Relaxed crystal structures

Fe9Ge (C2/m), relaxed in r2SCAN:
{"group": "C2/m", "cell": {"a": 12.19, "b": 4.045, "c": 4.975, "beta": 105.82}, "sites": [["Fe", "2a", 0, 0, 0], ["Fe", "4i", 0.1991, 0, 0.3002], ["Fe", "4i", 0.4013, 0, 0.1068], ["Fe", "4i", 0.2025, 0, 0.8046], ["Fe", "4i", 0.3975, 0, 0.6063], ["Ge", "2c", 0, 0, 0.5]]}
